Relaxed surfaces of BiScIrO6 (R3)

Miller indices refer to the conventional cell with roughly a = 5.5 Å, c = 13.6 Å. A slab's termination, or an adsorbate's site, needn't be the most stable one. Unless it was free, the lattice is the bulk crystal's, which may come from another functional.

A (0001) slab (6 Bi, 6 Ir, 36 O and 6 Sc atoms, net moment 0.1 μB), relaxed in r2SCAN with the first 20 atoms held:
54
Lattice="5.5059 0 0 0.0014 9.52 0 0 0 28.9203" pbc="T T F"
Sc 2.746 1.605 12.123
Sc 5.499 6.365 12.123
O 1.104 2.082 13.245
O 3.984 2.778 13.246
O 3.858 6.842 13.245
O 1.231 7.538 13.246
O 0.395 4.716 13.255
O 3.149 9.476 13.255
Bi 5.5 0.021 13.695
Bi 2.748 4.781 13.695
Ir 5.497 3.193 14.36
Ir 2.745 7.953 14.36
O 5.184 1.592 15.371
O 1.53 3.712 15.376
O 4.261 4.259 15.372
O 2.432 6.352 15.371
O 4.284 8.472 15.376
O 1.509 9.019 15.372
Sc 5.495 0.024 16.797
Sc 2.743 4.784 16.797
O 0.525 1.277 8.58
O 3.895 3.759 8.616
O 1.339 4.316 8.673
O 3.212 6.404 8.738
O 3.816 9.163 8.753
Bi 5.5 6.085 8.864
O 0.992 8.135 8.886
Bi 2.736 1.713 9.009
Ir 2.812 4.763 9.71
Ir 5.433 9.501 9.743
Sc 2.731 7.912 10.107
O 1.709 0.258 10.718
O 4.34 1.213 10.734
O 2.419 3.146 10.743
O 4.432 5.277 10.714
O 1.623 6.12 10.717
O 4.745 8.002 10.877
O 0.949 5.182 17.679
O 1.215 1.245 17.85
O 3.214 3.134 17.839
Bi 5.468 3.235 17.843
O 3.847 6.24 17.856
O 3.77 0.286 17.988
O 0.663 7.891 17.962
Ir 0.003 6.372 18.936
Ir 2.714 1.568 18.992
Bi 2.764 7.919 18.962
O 4.927 4.675 19.762
O 1.549 2.828 19.948
O 1.552 6.436 19.981
O 2.219 0.167 20.12
O 4.244 1.995 20.078
O 4.535 7.416 20.125
Sc 5.456 3.217 20.851

A (0001) slab (6 Bi, 6 Ir, 36 O and 6 Sc atoms, net moment 0.3 μB), relaxed in r2SCAN with the first 18 atoms held:
54
Lattice="5.5059 0 0 0.0014 9.52 0 0 0 27.4997" pbc="T T F"
Sc 5.502 3.186 12.123
Sc 2.75 7.946 12.123
O 3.861 3.663 13.245
O 1.234 4.359 13.246
O 1.108 8.423 13.245
O 3.988 9.119 13.246
O 0.397 1.537 13.255
O 3.151 6.297 13.255
Bi 2.751 1.602 13.695
Bi 5.504 6.362 13.695
Ir 5.5 0.014 14.36
Ir 2.748 4.774 14.36
O 1.533 0.533 15.376
O 4.264 1.08 15.372
O 2.434 3.173 15.371
O 4.287 5.292 15.376
O 1.512 5.84 15.372
O 5.188 7.933 15.371
Sc 5.496 0.009 7.623
Sc 2.743 4.77 7.623
O 3.883 0.569 8.349
O 1.272 1.142 8.349
O 1.13 5.329 8.349
O 4.025 5.902 8.35
O 3.076 3.09 8.352
O 0.324 7.85 8.352
Bi 5.492 3.172 9.078
Bi 2.74 7.932 9.078
Ir 2.74 1.595 9.573
Ir 5.494 6.355 9.573
O 4.287 2.196 10.602
O 1.465 2.641 10.598
O 5.251 4.744 10.602
O 1.535 6.955 10.602
O 4.219 7.401 10.599
O 2.499 9.504 10.602
Sc 2.738 1.613 16.819
Sc 5.499 6.362 16.823
O 3.838 3.101 17.841
O 0.746 4.65 17.828
O 1.092 7.839 17.834
O 3.481 9.41 17.829
O 0.94 1.792 17.868
O 3.684 6.546 17.858
Bi 5.492 0.007 18.835
Bi 2.736 4.775 18.849
Ir 5.493 3.2 18.966
Ir 2.743 7.956 18.955
O 4.849 1.754 19.938
O 4.572 4.47 19.945
O 2.081 6.501 19.923
O 1.828 9.217 19.943
O 1.542 3.389 19.978
O 4.296 8.119 19.959

A (01-12) slab (8 Bi, 8 Ir, 48 O and 8 Sc atoms, net moment 0.2 μB), relaxed in r2SCAN with the first 32 atoms held:
72
Lattice="7.8924 0 0 -0.2069 7.8861 0 0 0 30.6428" pbc="T T F"
Bi 0.239 3.613 11.742
Bi 4.082 7.556 11.742
O -0.035 1.766 13.117
O 6.196 3.773 13.145
O 3.808 5.709 13.117
O 2.147 7.716 13.145
Ir 5.967 1.883 13.429
Ir 1.917 5.826 13.429
Sc 2.081 1.825 13.484
Sc 5.923 5.768 13.484
O 1.654 3.934 13.572
O 5.496 7.877 13.572
O 4.083 2.166 13.72
O 0.033 6.109 13.72
O 6.139 2.153 15.321
O 2.09 6.096 15.321
O 1.807 1.531 15.484
O 5.649 5.474 15.484
Bi 4.293 3.51 15.678
Bi 0.243 7.453 15.678
O 4.02 1.664 17.052
O 2.358 3.671 17.081
O -0.03 5.607 17.052
O 6.201 7.614 17.081
Sc 6.135 1.722 17.42
Ir 2.129 1.78 17.365
Sc 2.085 5.665 17.42
Ir 5.972 5.723 17.365
O 5.708 3.832 17.508
O 1.658 7.775 17.508
O 0.244 2.063 17.656
O 4.087 6.006 17.656
Bi 7.272 0.619 7.204
O 6.047 2.243 7.509
O 5.469 5.719 7.59
O 1.244 1.554 7.666
Bi 4.123 3.664 7.807
O 3.761 1.834 9.022
O 2.191 3.927 8.976
O 6.404 0.018 9.072
O 7.647 5.652 9.286
Ir 5.805 5.961 9.386
Ir 1.853 1.942 9.46
Sc 5.878 1.99 9.616
O 5.325 4.041 9.557
Sc 1.811 5.912 9.641
O 3.876 6.335 9.638
O 1.811 0.131 9.821
O -0.003 2.328 9.86
O 2.116 2.366 11.332
O 5.883 6.229 11.338
O 1.632 5.566 11.536
O 5.623 1.634 11.556
O 2.314 2.057 19.281
O 6.17 5.928 19.262
O 5.74 1.484 19.41
O 1.865 5.413 19.444
Bi 0.537 3.578 19.677
Bi 4.099 7.217 19.683
O 0.139 1.581 21.074
O 4.051 5.538 21.058
Sc 2.337 1.648 21.241
Ir 6.132 1.695 21.173
O 6.409 3.572 21.218
Sc 6.183 5.626 21.233
O 2.355 7.54 21.183
O 5.721 7.681 21.383
O 1.859 3.66 21.462
Ir 2.104 5.613 21.485
O 4.34 1.885 21.649
O 0.239 5.754 21.59
O 2.422 5.696 23.224

A (01-15) slab (10 Bi, 10 Ir, 60 O and 10 Sc atoms), relaxed in r2SCAN with the first 32 atoms held:
90
Lattice="9.6128 0 0 3.1246 10.5435 0 0 0 26.6391" pbc="T T F"
Bi 8.384 3.228 11.295
Bi 9.946 8.5 11.295
Sc 4.998 4.238 11.551
Sc 6.56 9.509 11.551
O 6.169 2.603 11.918
O 0.992 2.9 11.938
O 7.732 7.875 11.918
O 2.554 8.172 11.938
O 4.843 0.247 12.284
O 6.406 5.519 12.284
Ir 6.616 0.886 12.673
Ir 8.179 6.158 12.673
O 8.344 1.657 12.999
O 9.906 6.928 12.999
O 8.676 4.403 13.272
O 10.238 9.675 13.272
O 4.06 4.103 13.359
O 5.622 9.375 13.359
Bi 3.666 1.766 13.712
Bi 5.228 7.038 13.712
Sc 9.892 2.776 13.967
Sc 11.455 8.047 13.967
O 1.451 1.141 14.335
O 3.013 6.413 14.335
O 5.886 1.438 14.355
O 7.449 6.71 14.355
O 1.688 4.057 14.701
O 3.25 9.329 14.701
Ir 3.461 4.696 15.09
Ir 5.023 9.968 15.09
O 3.626 0.194 15.416
O 5.188 5.466 15.416
O 5.207 3.717 7.176
O 6.769 8.988 7.176
O 7.227 1.818 7.876
O 8.789 7.09 7.876
Ir 6.688 3.476 8.121
Ir 8.25 8.747 8.121
O 8.226 4.338 8.442
O 9.788 9.61 8.442
O 2.238 1.743 8.498
O 3.8 7.014 8.498
Bi 3.592 4.743 8.827
Bi 5.155 10.015 8.827
Sc 8.145 0.389 9.226
Sc 9.707 5.661 9.226
O 1.345 4.124 9.384
O 2.907 9.396 9.384
O 5.794 4.438 9.484
O 7.356 9.71 9.484
O 9.519 1.75 9.798
O 11.081 7.021 9.798
Ir 1.738 2.368 10.18
Ir 3.3 7.64 10.18
O 3.49 3.119 10.484
O 5.052 8.391 10.484
O 2.227 0.559 10.763
O 3.79 5.831 10.763
O 7.214 0.326 10.904
O 8.776 5.598 10.904
O 8.718 2.645 15.686
O 3.917 2.93 15.693
O 10.28 7.917 15.686
O 5.479 8.202 15.693
Bi 8.385 0.374 15.952
Bi 9.947 5.646 15.952
O 1.161 0.079 16.7
Sc 4.991 1.289 16.662
O 2.723 5.35 16.7
Sc 6.554 6.561 16.662
O 7.935 5.045 16.769
O 9.498 10.317 16.769
O 6.355 2.831 17.448
O 7.917 8.103 17.448
Ir 8.294 3.271 17.527
Ir 9.856 8.543 17.527
O 10.144 3.895 17.567
O 11.706 9.167 17.567
O 8.729 1.428 18.008
O 10.291 6.699 18.008
O 4.161 0.687 18.297
O 5.723 5.959 18.297
Sc 1.935 5.026 18.448
Sc 3.497 10.298 18.448
O 8.073 3.841 19.227
Bi 5.518 4.14 19.181
O 9.635 9.113 19.227
Bi 7.08 9.412 19.181
O 3.434 4.265 19.336
O 4.996 9.536 19.336
